Relaxed surfaces of FeGa3 (P42/mnm)

Miller indices refer to the conventional cell with roughly a = 6.3 Å, c = 6.6 Å. A slab's termination, or an adsorbate's site, needn't be the most stable one. Unless it was free, the lattice is the bulk crystal's, which may come from another functional.

A (111) slab (16 Fe and 48 Ga atoms), relaxed in r2SCAN with the first 20 atoms held:
64
Lattice="8.7471 0 0 0 15.6608 0 0 0 21.3955" pbc="T T F"
Fe 4.374 3.712 9.558
Fe 0 11.542 9.558
Ga 3.015 1.672 9.841
Ga 5.732 1.672 9.841
Ga 1.358 9.502 9.841
Ga 7.389 9.502 9.841
Ga 0 5.124 10.528
Ga 4.374 12.955 10.528
Ga 2.187 6.86 10.698
Ga 6.56 6.86 10.698
Ga 2.187 14.69 10.698
Ga 6.56 14.69 10.698
Ga 0 0.765 10.868
Ga 4.374 8.596 10.868
Ga 3.015 4.218 11.555
Ga 5.732 4.218 11.555
Ga 1.358 12.048 11.555
Ga 7.389 12.048 11.555
Fe 4.374 2.178 11.837
Fe 0 10.008 11.837
Ga 2.257 1.473 7.202
Ga 6.49 1.473 7.202
Ga 4.374 2.742 7.369
Ga 0 9.95 7.42
Ga 2.927 14.443 8.045
Ga 5.82 14.443 8.045
Ga 1.4 6.82 8.066
Ga 7.347 6.82 8.066
Fe 4.374 12.608 8.248
Fe 0 4.874 8.28
Ga 0 2.385 8.379
Ga 4.374 10.213 8.352
Ga 2.187 4.162 8.649
Ga 6.56 4.162 8.649
Ga 2.152 11.903 8.689
Ga 6.595 11.903 8.689
Fe 1.272 0.238 8.897
Fe 7.475 0.238 8.897
Ga 4.374 5.975 8.906
Fe 3.206 8.077 8.946
Fe 5.541 8.077 8.946
Ga 0 13.827 8.93
Fe 3.206 13.474 12.449
Fe 5.541 13.474 12.449
Fe 1.272 5.652 12.499
Fe 7.475 5.652 12.499
Ga 0 7.724 12.466
Ga 4.374 15.575 12.489
Ga 2.187 1.728 12.747
Ga 6.56 1.728 12.747
Ga 2.152 9.647 12.707
Ga 6.595 9.647 12.707
Ga 0 3.505 13.017
Ga 4.374 11.338 13.044
Fe 0 1.015 13.116
Fe 4.374 8.943 13.147
Ga 1.4 14.73 13.33
Ga 7.347 14.73 13.33
Ga 2.927 7.107 13.35
Ga 5.82 7.107 13.35
Ga 4.374 3.148 14.026
Ga 0 11.601 13.975
Ga 2.257 4.416 14.193
Ga 6.49 4.416 14.193

A (111) slab (16 Fe and 48 Ga atoms), relaxed in r2SCAN with the first 36 atoms held:
64
Lattice="8.7471 0 0 0 15.6608 0 0 0 21.3955" pbc="T T F"
Ga 2.257 1.473 5.952
Ga 6.49 1.473 5.952
Ga 4.374 2.742 6.119
Ga 0 9.95 6.17
Ga 1.4 6.82 6.816
Ga 7.347 6.82 6.816
Ga 2.927 14.443 6.795
Ga 5.82 14.443 6.795
Fe 0 4.874 7.03
Fe 4.374 12.608 6.998
Ga 0 2.385 7.129
Ga 4.374 10.213 7.102
Ga 2.187 4.162 7.399
Ga 6.56 4.162 7.399
Ga 2.152 11.903 7.439
Ga 6.595 11.903 7.439
Fe 1.272 0.238 7.647
Fe 7.475 0.238 7.647
Ga 4.374 5.975 7.656
Fe 3.206 8.077 7.696
Fe 5.541 8.077 7.696
Ga 0 13.827 7.68
Fe 4.374 3.712 8.308
Fe 0 11.542 8.308
Ga 3.015 1.672 8.591
Ga 5.732 1.672 8.591
Ga 1.358 9.502 8.591
Ga 7.389 9.502 8.591
Ga 0 5.124 9.278
Ga 4.374 12.955 9.278
Ga 2.187 6.86 9.448
Ga 6.56 6.86 9.448
Ga 2.187 14.69 9.448
Ga 6.56 14.69 9.448
Ga 0 0.765 9.618
Ga 4.374 8.596 9.618
Ga 2.955 4.236 10.205
Ga 5.792 4.236 10.205
Ga 1.479 12.107 10.179
Ga 7.268 12.107 10.179
Fe 4.374 2.204 10.603
Fe 0 10.168 10.682
Fe 1.254 5.699 11.237
Fe 7.493 5.699 11.237
Ga 0 7.806 11.211
Fe 3.221 13.501 11.199
Fe 5.526 13.501 11.199
Ga 4.374 15.61 11.24
Ga 2.186 1.747 11.495
Ga 6.561 1.747 11.495
Ga 2.156 9.716 11.489
Ga 6.592 9.716 11.489
Ga 0 3.531 11.771
Ga 4.374 11.374 11.813
Fe 0 1.047 11.862
Fe 4.374 8.977 11.895
Ga 2.92 7.152 12.092
Ga 5.827 7.152 12.092
Ga 1.38 14.735 12.098
Ga 7.367 14.735 12.098
Ga 0 11.939 12.45
Ga 4.374 3.207 12.747
Ga 2.268 4.464 12.904
Ga 6.479 4.464 12.904

A (111) slab with O added as an adsorbate (16 Fe, 48 Ga and 1 O atoms), relaxed in r2SCAN with the first 36 atoms held:
65
Lattice="8.7471 0 0 0 15.6608 0 0 0 21.3955" pbc="T T F"
Ga 2.257 1.473 5.952
Ga 6.49 1.473 5.952
Ga 4.374 2.742 6.119
Ga 0 9.95 6.17
Ga 1.4 6.82 6.816
Ga 7.347 6.82 6.816
Ga 2.927 14.443 6.795
Ga 5.82 14.443 6.795
Fe 0 4.874 7.03
Fe 4.374 12.608 6.998
Ga 0 2.385 7.129
Ga 4.374 10.213 7.102
Ga 2.187 4.162 7.399
Ga 6.56 4.162 7.399
Ga 2.152 11.903 7.439
Ga 6.595 11.903 7.439
Fe 1.272 0.238 7.647
Fe 7.475 0.238 7.647
Ga 4.374 5.975 7.656
Fe 3.206 8.077 7.696
Fe 5.541 8.077 7.696
Ga 0 13.827 7.68
Fe 4.374 3.712 8.308
Fe 0 11.542 8.308
Ga 3.015 1.672 8.591
Ga 5.732 1.672 8.591
Ga 1.358 9.502 8.591
Ga 7.389 9.502 8.591
Ga 0 5.124 9.278
Ga 4.374 12.955 9.278
Ga 2.187 6.86 9.448
Ga 6.56 6.86 9.448
Ga 2.187 14.69 9.448
Ga 6.56 14.69 9.448
Ga 0 0.765 9.618
Ga 4.374 8.596 9.618
Ga 7.195 12.099 9.977
Ga 2.955 4.246 10.196
Ga 5.784 4.253 10.203
Ga 1.433 12.118 10.325
Fe 4.392 2.213 10.601
Fe 8.654 10.189 10.742
Fe 1.241 5.692 11.231
Fe 7.465 5.7 11.24
Ga 8.707 7.791 11.245
Fe 3.259 13.52 11.195
Fe 5.605 13.458 11.255
Ga 4.409 15.609 11.264
Ga 6.448 9.657 11.416
Ga 2.203 1.809 11.468
Ga 6.587 1.822 11.488
Ga 2.069 9.649 11.514
Ga 8.742 3.559 11.784
Fe 0.034 1.08 11.861
Fe 4.297 8.955 11.889
Ga 4.185 11.349 11.853
Ga 2.89 7.121 12.104
Ga 5.762 7.122 12.101
Ga 1.528 14.875 12.088
Ga 7.396 14.916 12.17
Ga 8.087 11.678 12.396
Ga 4.368 3.209 12.753
O 7.062 13.159 12.78
Ga 2.262 4.469 12.909
Ga 6.465 4.48 12.927

A (111) slab with O added as an adsorbate (16 Fe, 48 Ga and 1 O atoms), relaxed in r2SCAN with the first 36 atoms held:
65
Lattice="8.7471 0 0 0 15.6608 0 0 0 21.3955" pbc="T T F"
Ga 2.257 1.473 5.952
Ga 6.49 1.473 5.952
Ga 4.374 2.742 6.119
Ga 0 9.95 6.17
Ga 1.4 6.82 6.816
Ga 7.347 6.82 6.816
Ga 2.927 14.443 6.795
Ga 5.82 14.443 6.795
Fe 0 4.874 7.03
Fe 4.374 12.608 6.998
Ga 0 2.385 7.129
Ga 4.374 10.213 7.102
Ga 2.187 4.162 7.399
Ga 6.56 4.162 7.399
Ga 2.152 11.903 7.439
Ga 6.595 11.903 7.439
Fe 1.272 0.238 7.647
Fe 7.475 0.238 7.647
Ga 4.374 5.975 7.656
Fe 3.206 8.077 7.696
Fe 5.541 8.077 7.696
Ga 0 13.827 7.68
Fe 4.374 3.712 8.308
Fe 0 11.542 8.308
Ga 3.015 1.672 8.591
Ga 5.732 1.672 8.591
Ga 1.358 9.502 8.591
Ga 7.389 9.502 8.591
Ga 0 5.124 9.278
Ga 4.374 12.955 9.278
Ga 2.187 6.86 9.448
Ga 6.56 6.86 9.448
Ga 2.187 14.69 9.448
Ga 6.56 14.69 9.448
Ga 0 0.765 9.618
Ga 4.374 8.596 9.618
Ga 2.956 4.237 10.205
Ga 5.791 4.237 10.205
Ga 1.503 12.126 10.165
Ga 7.244 12.126 10.165
Fe 4.374 2.207 10.601
Fe 0 10.168 10.721
Fe 1.259 5.7 11.237
Fe 7.488 5.7 11.237
Ga 0 7.795 11.213
Fe 3.239 13.507 11.177
Fe 5.507 13.507 11.177
Ga 4.374 15.61 11.231
Ga 2.183 1.736 11.489
Ga 6.564 1.736 11.489
Ga 2.179 9.703 11.475
Ga 6.568 9.703 11.475
Ga 0 3.539 11.762
Fe 0 1.067 11.863
Fe 4.374 8.972 11.897
Ga 4.374 11.392 11.853
Ga 2.931 7.14 12.091
Ga 5.816 7.14 12.091
Ga 1.372 14.683 12.161
Ga 7.375 14.683 12.161
Ga 0 11.72 12.392
Ga 4.373 3.195 12.747
Ga 2.268 4.458 12.901
Ga 6.479 4.458 12.901
O 0 13.44 12.99

A (111) slab with O added as an adsorbate (16 Fe, 48 Ga and 1 O atoms), relaxed in r2SCAN with the first 36 atoms held:
65
Lattice="8.7471 0 0 0 15.6608 0 0 0 21.3955" pbc="T T F"
Ga 2.257 1.473 5.952
Ga 6.49 1.473 5.952
Ga 4.374 2.742 6.119
Ga 0 9.95 6.17
Ga 1.4 6.82 6.816
Ga 7.347 6.82 6.816
Ga 2.927 14.443 6.795
Ga 5.82 14.443 6.795
Fe 0 4.874 7.03
Fe 4.374 12.608 6.998
Ga 0 2.385 7.129
Ga 4.374 10.213 7.102
Ga 2.187 4.162 7.399
Ga 6.56 4.162 7.399
Ga 2.152 11.903 7.439
Ga 6.595 11.903 7.439
Fe 1.272 0.238 7.647
Fe 7.475 0.238 7.647
Ga 4.374 5.975 7.656
Fe 3.206 8.077 7.696
Fe 5.541 8.077 7.696
Ga 0 13.827 7.68
Fe 4.374 3.712 8.308
Fe 0 11.542 8.308
Ga 3.015 1.672 8.591
Ga 5.732 1.672 8.591
Ga 1.358 9.502 8.591
Ga 7.389 9.502 8.591
Ga 0 5.124 9.278
Ga 4.374 12.955 9.278
Ga 2.187 6.86 9.448
Ga 6.56 6.86 9.448
Ga 2.187 14.69 9.448
Ga 6.56 14.69 9.448
Ga 0 0.765 9.618
Ga 4.374 8.596 9.618
Ga 2.966 4.244 10.207
Ga 1.482 12.103 10.174
Ga 7.266 12.105 10.178
Ga 5.777 4.222 10.254
Fe 4.378 2.205 10.631
Fe 0.002 10.167 10.682
Fe 1.283 5.696 11.226
Ga 0 7.791 11.2
Fe 3.22 13.499 11.2
Fe 5.524 13.5 11.198
Fe 7.466 5.685 11.25
Ga 4.375 15.606 11.259
Ga 2.167 1.71 11.426
Ga 6.565 1.73 11.458
Ga 2.154 9.708 11.484
Ga 6.595 9.724 11.495
Ga 0.017 3.534 11.726
Ga 4.373 11.375 11.807
Fe 8.744 1.049 11.858
Fe 4.372 8.987 11.894
Ga 2.939 7.144 12.085
Ga 5.829 7.178 12.075
Ga 1.372 14.721 12.1
Ga 7.363 14.734 12.099
Ga 0.008 11.944 12.44
Ga 4.282 3.055 12.824
Ga 2.24 4.45 12.909
Ga 6.672 4.622 13.038
O 5.56 3.63 13.997

A (111) slab (16 Fe and 48 Ga atoms), relaxed in r2SCAN with the first 36 atoms held:
64
Lattice="8.7471 0 0 0 15.6608 0 0 0 21.3955" pbc="T T F"
Ga 2.257 1.473 5.952
Ga 6.49 1.473 5.952
Ga 4.374 2.742 6.119
Ga 0 9.95 6.17
Ga 1.4 6.82 6.816
Ga 7.347 6.82 6.816
Ga 2.927 14.443 6.795
Ga 5.82 14.443 6.795
Fe 0 4.874 7.03
Fe 4.374 12.608 6.998
Ga 0 2.385 7.129
Ga 4.374 10.213 7.102
Ga 2.187 4.162 7.399
Ga 6.56 4.162 7.399
Ga 2.152 11.903 7.439
Ga 6.595 11.903 7.439
Fe 1.272 0.238 7.647
Fe 7.475 0.238 7.647
Ga 4.374 5.975 7.656
Fe 3.206 8.077 7.696
Fe 5.541 8.077 7.696
Ga 0 13.827 7.68
Fe 4.374 3.712 8.308
Fe 0 11.542 8.308
Ga 3.015 1.672 8.591
Ga 5.732 1.672 8.591
Ga 1.358 9.502 8.591
Ga 7.389 9.502 8.591
Ga 0 5.124 9.278
Ga 4.374 12.955 9.278
Ga 2.187 6.86 9.448
Ga 6.56 6.86 9.448
Ga 2.187 14.69 9.448
Ga 6.56 14.69 9.448
Ga 0 0.765 9.618
Ga 4.374 8.596 9.618
Ga 7.199 12.107 9.995
Ga 2.955 4.24 10.203
Ga 5.789 4.24 10.205
Ga 1.416 12.129 10.331
Fe 4.382 2.206 10.604
Fe 8.677 10.188 10.711
Fe 1.244 5.695 11.233
Fe 7.474 5.701 11.239
Ga 8.723 7.802 11.216
Fe 3.253 13.527 11.2
Fe 5.59 13.456 11.234
Ga 4.403 15.607 11.257
Ga 2.193 1.772 11.483
Ga 6.574 1.78 11.496
Ga 2.101 9.701 11.502
Ga 6.515 9.676 11.481
Ga 8.741 3.542 11.779
Ga 4.303 11.361 11.838
Fe 0.012 1.056 11.862
Fe 4.324 8.967 11.891
Ga 2.89 7.145 12.097
Ga 5.782 7.133 12.095
Ga 1.442 14.8 12.075
Ga 7.377 14.793 12.104
Ga 8.054 11.929 12.346
Ga 4.362 3.202 12.755
Ga 2.258 4.468 12.907
Ga 6.469 4.464 12.912

A (111) slab with S added as an adsorbate (16 Fe, 48 Ga and 1 S atoms), relaxed in r2SCAN with the first 36 atoms held:
65
Lattice="8.7471 0 0 0 15.6608 0 0 0 21.3955" pbc="T T F"
Ga 2.257 1.473 5.952
Ga 6.49 1.473 5.952
Ga 4.374 2.742 6.119
Ga 0 9.95 6.17
Ga 1.4 6.82 6.816
Ga 7.347 6.82 6.816
Ga 2.927 14.443 6.795
Ga 5.82 14.443 6.795
Fe 0 4.874 7.03
Fe 4.374 12.608 6.998
Ga 0 2.385 7.129
Ga 4.374 10.213 7.102
Ga 2.187 4.162 7.399
Ga 6.56 4.162 7.399
Ga 2.152 11.903 7.439
Ga 6.595 11.903 7.439
Fe 1.272 0.238 7.647
Fe 7.475 0.238 7.647
Ga 4.374 5.975 7.656
Fe 3.206 8.077 7.696
Fe 5.541 8.077 7.696
Ga 0 13.827 7.68
Fe 4.374 3.712 8.308
Fe 0 11.542 8.308
Ga 3.015 1.672 8.591
Ga 5.732 1.672 8.591
Ga 1.358 9.502 8.591
Ga 7.389 9.502 8.591
Ga 0 5.124 9.278
Ga 4.374 12.955 9.278
Ga 2.187 6.86 9.448
Ga 6.56 6.86 9.448
Ga 2.187 14.69 9.448
Ga 6.56 14.69 9.448
Ga 0 0.765 9.618
Ga 4.374 8.596 9.618
Ga 7.259 12.124 10.057
Ga 2.962 4.249 10.197
Ga 5.787 4.253 10.199
Ga 1.426 12.119 10.317
Fe 4.391 2.216 10.597
Fe 8.694 10.142 10.702
Fe 1.262 5.686 11.231
Fe 7.463 5.694 11.237
Ga 8.73 7.766 11.223
Fe 3.246 13.53 11.192
Ga 4.399 15.619 11.229
Fe 5.583 13.473 11.289
Ga 6.483 9.62 11.392
Ga 2.207 1.816 11.471
Ga 6.587 1.844 11.495
Ga 2.098 9.646 11.5
Ga 0.004 3.569 11.767
Ga 4.236 11.345 11.824
Fe 0.037 1.097 11.855
Fe 4.322 8.958 11.883
Ga 2.914 7.117 12.1
Ga 5.772 7.115 12.106
Ga 1.496 14.869 12.074
Ga 7.369 14.954 12.114
Ga 8.188 11.469 12.476
Ga 4.369 3.208 12.754
Ga 2.27 4.48 12.924
Ga 6.469 4.478 12.929
S 6.756 13.025 13.292

A (111) slab with S added as an adsorbate (16 Fe, 48 Ga and 1 S atoms), relaxed in r2SCAN with the first 36 atoms held:
65
Lattice="8.7471 0 0 0 15.6608 0 0 0 21.3955" pbc="T T F"
Ga 2.257 1.473 5.952
Ga 6.49 1.473 5.952
Ga 4.374 2.742 6.119
Ga 0 9.95 6.17
Ga 1.4 6.82 6.816
Ga 7.347 6.82 6.816
Ga 2.927 14.443 6.795
Ga 5.82 14.443 6.795
Fe 0 4.874 7.03
Fe 4.374 12.608 6.998
Ga 0 2.385 7.129
Ga 4.374 10.213 7.102
Ga 2.187 4.162 7.399
Ga 6.56 4.162 7.399
Ga 2.152 11.903 7.439
Ga 6.595 11.903 7.439
Fe 1.272 0.238 7.647
Fe 7.475 0.238 7.647
Ga 4.374 5.975 7.656
Fe 3.206 8.077 7.696
Fe 5.541 8.077 7.696
Ga 0 13.827 7.68
Fe 4.374 3.712 8.308
Fe 0 11.542 8.308
Ga 3.015 1.672 8.591
Ga 5.732 1.672 8.591
Ga 1.358 9.502 8.591
Ga 7.389 9.502 8.591
Ga 0 5.124 9.278
Ga 4.374 12.955 9.278
Ga 2.187 6.86 9.448
Ga 6.56 6.86 9.448
Ga 2.187 14.69 9.448
Ga 6.56 14.69 9.448
Ga 0 0.765 9.618
Ga 4.374 8.596 9.618
Ga 1.489 12.075 10.117
Ga 7.258 12.075 10.118
Ga 2.957 4.229 10.203
Ga 5.79 4.229 10.203
Fe 4.373 2.188 10.59
Fe 0 10.188 10.7
Ga 4.374 15.516 11.021
Fe 1.259 5.703 11.236
Fe 7.488 5.703 11.236
Ga 0 7.815 11.189
Fe 3.031 13.48 11.249
Fe 5.715 13.48 11.25
Ga 2.212 1.738 11.513
Ga 6.536 1.738 11.513
Ga 2.144 9.742 11.548
Ga 6.603 9.742 11.547
Ga 4.374 11.343 11.573
Ga 0 3.554 11.758
Fe 0 1.115 11.859
Fe 4.374 8.964 11.887
Ga 2.914 7.164 12.067
Ga 5.833 7.164 12.067
Ga 1.331 14.825 12.119
Ga 7.415 14.826 12.119
Ga 0.001 12.053 12.362
Ga 4.374 3.184 12.742
Ga 2.271 4.458 12.894
Ga 6.477 4.458 12.894
S 4.372 13.291 12.94

A (111) slab (16 Fe and 48 Ga atoms), relaxed in HSE06+D4 with the first 36 atoms held:
64
Lattice="8.7471 0 0 0 15.6608 0 0 0 21.3955" pbc="T T F"
Ga 2.257 1.473 5.952
Ga 6.49 1.473 5.952
Ga 4.374 2.742 6.119
Ga 0 9.95 6.17
Ga 1.4 6.82 6.816
Ga 7.347 6.82 6.816
Ga 2.927 14.443 6.795
Ga 5.82 14.443 6.795
Fe 0 4.874 7.03
Fe 4.374 12.608 6.998
Ga 0 2.385 7.129
Ga 4.374 10.213 7.102
Ga 2.187 4.162 7.399
Ga 6.56 4.162 7.399
Ga 2.152 11.903 7.439
Ga 6.595 11.903 7.439
Fe 1.272 0.238 7.647
Fe 7.475 0.238 7.647
Ga 4.374 5.975 7.656
Fe 3.206 8.077 7.696
Fe 5.541 8.077 7.696
Ga 0 13.827 7.68
Fe 4.374 3.712 8.308
Fe 0 11.542 8.308
Ga 3.015 1.672 8.591
Ga 5.732 1.672 8.591
Ga 1.358 9.502 8.591
Ga 7.389 9.502 8.591
Ga 0 5.124 9.278
Ga 4.374 12.955 9.278
Ga 2.187 6.86 9.448
Ga 6.56 6.86 9.448
Ga 2.187 14.69 9.448
Ga 6.56 14.69 9.448
Ga 0 0.765 9.618
Ga 4.374 8.596 9.618
Ga 2.959 4.238 10.165
Ga 5.788 4.238 10.165
Ga 1.473 12.088 10.177
Ga 7.274 12.088 10.177
Fe 4.374 2.228 10.57
Fe 0 10.139 10.631
Fe 1.226 5.701 11.224
Fe 7.521 5.701 11.224
Ga 0 7.804 11.178
Fe 3.242 13.51 11.174
Fe 5.505 13.51 11.174
Ga 4.374 15.628 11.167
Ga 2.176 1.744 11.438
Ga 6.571 1.744 11.438
Ga 2.135 9.689 11.443
Ga 6.612 9.689 11.443
Ga 0 3.497 11.679
Ga 4.374 11.376 11.716
Fe 0 1.026 11.815
Fe 4.374 8.948 11.887
Ga 2.93 7.113 12.064
Ga 5.817 7.113 12.064
Ga 1.381 14.741 12.072
Ga 7.366 14.741 12.072
Ga 0 11.883 12.499
Ga 4.374 3.188 12.709
Ga 2.232 4.41 12.851
Ga 6.515 4.41 12.851

A (111) slab with O added as an adsorbate (16 Fe, 48 Ga and 1 O atoms), relaxed in HSE06+D4 with the first 36 atoms held:
65
Lattice="8.7471 0 0 0 15.6608 0 0 0 21.3955" pbc="T T F"
Ga 2.257 1.473 5.952
Ga 6.49 1.473 5.952
Ga 4.374 2.742 6.119
Ga 0 9.95 6.17
Ga 1.4 6.82 6.816
Ga 7.347 6.82 6.816
Ga 2.927 14.443 6.795
Ga 5.82 14.443 6.795
Fe 0 4.874 7.03
Fe 4.374 12.608 6.998
Ga 0 2.385 7.129
Ga 4.374 10.213 7.102
Ga 2.187 4.162 7.399
Ga 6.56 4.162 7.399
Ga 2.152 11.903 7.439
Ga 6.595 11.903 7.439
Fe 1.272 0.238 7.647
Fe 7.475 0.238 7.647
Ga 4.374 5.975 7.656
Fe 3.206 8.077 7.696
Fe 5.541 8.077 7.696
Ga 0 13.827 7.68
Fe 4.374 3.712 8.308
Fe 0 11.542 8.308
Ga 3.015 1.672 8.591
Ga 5.732 1.672 8.591
Ga 1.358 9.502 8.591
Ga 7.389 9.502 8.591
Ga 0 5.124 9.278
Ga 4.374 12.955 9.278
Ga 2.187 6.86 9.448
Ga 6.56 6.86 9.448
Ga 2.187 14.69 9.448
Ga 6.56 14.69 9.448
Ga 0 0.765 9.618
Ga 4.374 8.596 9.618
Ga 7.189 12.077 9.961
Ga 2.962 4.25 10.162
Ga 5.781 4.256 10.165
Ga 1.43 12.121 10.273
Fe 4.392 2.229 10.573
Fe 8.667 10.174 10.702
Fe 1.207 5.691 11.221
Fe 7.508 5.695 11.227
Ga 8.716 7.791 11.173
Fe 3.288 13.523 11.178
Fe 5.571 13.45 11.244
Ga 4.396 15.622 11.214
Ga 2.186 1.797 11.397
Ga 6.602 1.806 11.428
Ga 6.462 9.628 11.394
Ga 2.094 9.647 11.47
Ga 0.004 3.522 11.73
Fe 0.034 1.058 11.806
Fe 4.306 8.938 11.828
Ga 4.236 11.315 11.839
Ga 2.917 7.11 12.086
Ga 5.736 7.103 12.085
Ga 1.527 14.861 12.083
Ga 7.431 14.895 12.142
Ga 8.155 11.658 12.353
Ga 4.366 3.183 12.718
O 7.128 13.134 12.708
Ga 6.486 4.448 12.87
Ga 2.255 4.462 12.865

A (111) slab with S added as an adsorbate (16 Fe, 48 Ga and 1 S atoms), relaxed in HSE06+D4 with the first 36 atoms held:
65
Lattice="8.7471 0 0 0 15.6608 0 0 0 21.3955" pbc="T T F"
Ga 2.257 1.473 5.952
Ga 6.49 1.473 5.952
Ga 4.374 2.742 6.119
Ga 0 9.95 6.17
Ga 1.4 6.82 6.816
Ga 7.347 6.82 6.816
Ga 2.927 14.443 6.795
Ga 5.82 14.443 6.795
Fe 0 4.874 7.03
Fe 4.374 12.608 6.998
Ga 0 2.385 7.129
Ga 4.374 10.213 7.102
Ga 2.187 4.162 7.399
Ga 6.56 4.162 7.399
Ga 2.152 11.903 7.439
Ga 6.595 11.903 7.439
Fe 1.272 0.238 7.647
Fe 7.475 0.238 7.647
Ga 4.374 5.975 7.656
Fe 3.206 8.077 7.696
Fe 5.541 8.077 7.696
Ga 0 13.827 7.68
Fe 4.374 3.712 8.308
Fe 0 11.542 8.308
Ga 3.015 1.672 8.591
Ga 5.732 1.672 8.591
Ga 1.358 9.502 8.591
Ga 7.389 9.502 8.591
Ga 0 5.124 9.278
Ga 4.374 12.955 9.278
Ga 2.187 6.86 9.448
Ga 6.56 6.86 9.448
Ga 2.187 14.69 9.448
Ga 6.56 14.69 9.448
Ga 0 0.765 9.618
Ga 4.374 8.596 9.618
Ga 1.459 12.089 10.115
Ga 7.288 12.089 10.115
Ga 2.962 4.221 10.168
Ga 5.785 4.221 10.168
Fe 4.373 2.193 10.562
Fe 0 10.177 10.655
Ga 4.374 15.514 10.989
Ga 0 7.815 11.15
Fe 1.239 5.703 11.225
Fe 7.508 5.703 11.225
Fe 3.044 13.47 11.212
Fe 5.702 13.471 11.213
Ga 2.201 1.717 11.451
Ga 6.547 1.717 11.451
Ga 2.131 9.737 11.483
Ga 6.616 9.736 11.483
Ga 4.374 11.372 11.489
Ga 0 3.509 11.661
Fe 0 1.075 11.81
Fe 4.374 8.951 11.913
Ga 2.918 7.136 12.052
Ga 5.829 7.136 12.052
Ga 1.336 14.804 12.102
Ga 7.411 14.805 12.102
Ga 0.001 11.976 12.431
Ga 4.374 3.157 12.708
Ga 2.235 4.406 12.85
Ga 6.513 4.406 12.85
S 4.372 13.369 12.873

A (111) slab with S added as an adsorbate (16 Fe, 48 Ga and 1 S atoms), relaxed in HSE06+D4 with the first 36 atoms held:
65
Lattice="8.7471 0 0 0 15.6608 0 0 0 21.3955" pbc="T T F"
Ga 2.257 1.473 5.952
Ga 6.49 1.473 5.952
Ga 4.374 2.742 6.119
Ga 0 9.95 6.17
Ga 1.4 6.82 6.816
Ga 7.347 6.82 6.816
Ga 2.927 14.443 6.795
Ga 5.82 14.443 6.795
Fe 0 4.874 7.03
Fe 4.374 12.608 6.998
Ga 0 2.385 7.129
Ga 4.374 10.213 7.102
Ga 2.187 4.162 7.399
Ga 6.56 4.162 7.399
Ga 2.152 11.903 7.439
Ga 6.595 11.903 7.439
Fe 1.272 0.238 7.647
Fe 7.475 0.238 7.647
Ga 4.374 5.975 7.656
Fe 3.206 8.077 7.696
Fe 5.541 8.077 7.696
Ga 0 13.827 7.68
Fe 4.374 3.712 8.308
Fe 0 11.542 8.308
Ga 3.015 1.672 8.591
Ga 5.732 1.672 8.591
Ga 1.358 9.502 8.591
Ga 7.389 9.502 8.591
Ga 0 5.124 9.278
Ga 4.374 12.955 9.278
Ga 2.187 6.86 9.448
Ga 6.56 6.86 9.448
Ga 2.187 14.69 9.448
Ga 6.56 14.69 9.448
Ga 0 0.765 9.618
Ga 4.374 8.596 9.618
Ga 7.248 12.103 10.033
Ga 2.966 4.254 10.162
Ga 5.784 4.261 10.163
Ga 1.424 12.128 10.275
Fe 4.393 2.238 10.571
Fe 8.706 10.138 10.664
Fe 1.219 5.692 11.222
Fe 7.513 5.697 11.227
Ga 8.737 7.779 11.152
Fe 3.282 13.539 11.176
Ga 4.392 15.64 11.197
Fe 5.542 13.47 11.269
Ga 2.193 1.802 11.402
Ga 6.606 1.832 11.426
Ga 6.492 9.607 11.373
Ga 2.125 9.65 11.456
Ga 0.012 3.534 11.719
Fe 0.038 1.075 11.799
Fe 4.331 8.944 11.824
Ga 4.289 11.316 11.82
Ga 2.938 7.113 12.084
Ga 5.753 7.108 12.094
Ga 1.489 14.855 12.074
Ga 7.384 14.948 12.086
Ga 8.255 11.46 12.425
Ga 4.372 3.189 12.718
Ga 2.26 4.464 12.868
Ga 6.49 4.459 12.874
S 6.805 13.005 13.227

A (111) slab (16 Fe and 48 Ga atoms), relaxed in RPBE with the first 20 atoms held:
64
Lattice="8.9392 0 0 0 16.0033 0 0 0 21.5546" pbc="T T F"
Fe 4.47 3.791 9.616
Fe 0 11.792 9.616
Ga 3.076 1.705 9.899
Ga 5.863 1.705 9.899
Ga 1.393 9.706 9.899
Ga 7.546 9.706 9.899
Ga 0 5.236 10.597
Ga 4.47 13.237 10.597
Ga 2.235 7.009 10.777
Ga 6.704 7.009 10.777
Ga 2.235 15.011 10.777
Ga 6.704 15.011 10.777
Ga 0 0.781 10.957
Ga 4.47 8.783 10.957
Ga 3.076 4.312 11.655
Ga 5.863 4.312 11.655
Ga 1.393 12.314 11.655
Ga 7.546 12.314 11.655
Fe 4.47 2.226 11.939
Fe 0 10.228 11.939
Ga 2.291 1.492 7.171
Ga 6.649 1.492 7.171
Ga 4.47 2.81 7.377
Ga 0 10.145 7.368
Ga 1.442 6.967 8.075
Ga 7.498 6.967 8.075
Ga 2.988 14.755 8.064
Ga 5.951 14.755 8.064
Fe 0 4.975 8.3
Fe 4.47 12.879 8.27
Ga 0 2.44 8.435
Ga 4.47 10.423 8.358
Ga 2.235 4.259 8.702
Ga 6.704 4.259 8.702
Ga 2.198 12.164 8.728
Ga 6.741 12.164 8.728
Fe 1.307 0.245 8.938
Fe 7.632 0.245 8.938
Ga 4.47 6.108 8.946
Fe 3.272 8.251 8.992
Fe 5.667 8.251 8.992
Ga 0 14.13 8.966
Fe 1.307 5.772 12.617
Fe 7.632 5.772 12.617
Ga 0 7.89 12.589
Fe 3.272 13.769 12.563
Fe 5.667 13.769 12.563
Ga 4.47 15.912 12.608
Ga 2.198 9.856 12.827
Ga 6.741 9.856 12.827
Ga 2.235 1.758 12.852
Ga 6.704 1.758 12.852
Ga 0 3.577 13.12
Ga 4.47 11.597 13.197
Fe 0 1.042 13.254
Fe 4.47 9.141 13.284
Ga 2.988 7.265 13.491
Ga 5.951 7.265 13.491
Ga 1.442 15.054 13.48
Ga 7.498 15.054 13.48
Ga 4.47 3.207 14.177
Ga 0 11.875 14.186
Ga 2.291 4.525 14.384
Ga 6.649 4.525 14.384
